Relaxed structures: K5AgSe3

In K5AgSe3, every Se atom was replaced by S or Te. Each began in the structure of K5AgSe3, and the atoms and the lattice relaxed within its symmetry.

K5AgSe3 (P-62m), unstable to distortion according to a learned potential, relaxed in r2SCAN+rVV10:
{"group": "P-62m", "cell": {"a": 8.818, "c": 4.715}, "sites": [["Ag", "1a", 0, 0, 0], ["K", "2c", "1/3", "2/3", 0], ["K", "3g", 0, 0.2695, 0.5], ["Se", "3f", 0, 0.7038, 0]]}

K5AgS3 (P-62m), unstable to distortion according to a learned potential, relaxed in r2SCAN+rVV10:
{"group": "P-62m", "cell": {"a": 8.479, "c": 4.58}, "sites": [["Ag", "1a", 0, 0, 0], ["K", "2c", "1/3", "2/3", 0], ["K", "3g", 0, 0.2745, 0.5], ["S", "3f", 0, 0.7043, 0]]}

K5AgTe3 (P-62m), unstable to distortion according to a learned potential, relaxed in r2SCAN+rVV10:
{"group": "P-62m", "cell": {"a": 9.408, "c": 4.974}, "sites": [["Ag", "1a", 0, 0, 0], ["K", "2c", "1/3", "2/3", 0], ["K", "3g", 0, 0.2621, 0.5], ["Te", "3f", 0, 0.7056, 0]]}

K5AgS3 (P-62m), held on the lattice of K5AgSe3, relaxed in PBEsol:
{"group": "P-62m", "cell": {"a": 8.801, "c": 4.776}, "sites": [["Ag", "1a", 0, 0, 0], ["K", "2c", "1/3", "2/3", 0], ["K", "3g", 0, 0.254, 0.5], ["S", "3f", 0, 0.7149, 0]]}

K5AgS3 (P-62m), held on the lattice of K5AgSe3, relaxed in r2SCAN+rVV10:
{"group": "P-62m", "cell": {"a": 8.817, "c": 4.715}, "sites": [["Ag", "1a", 0, 0, 0], ["K", "2c", "1/3", "2/3", 0], ["K", "3g", 0, 0.2588, 0.5], ["S", "3f", 0, 0.7116, 0]]}
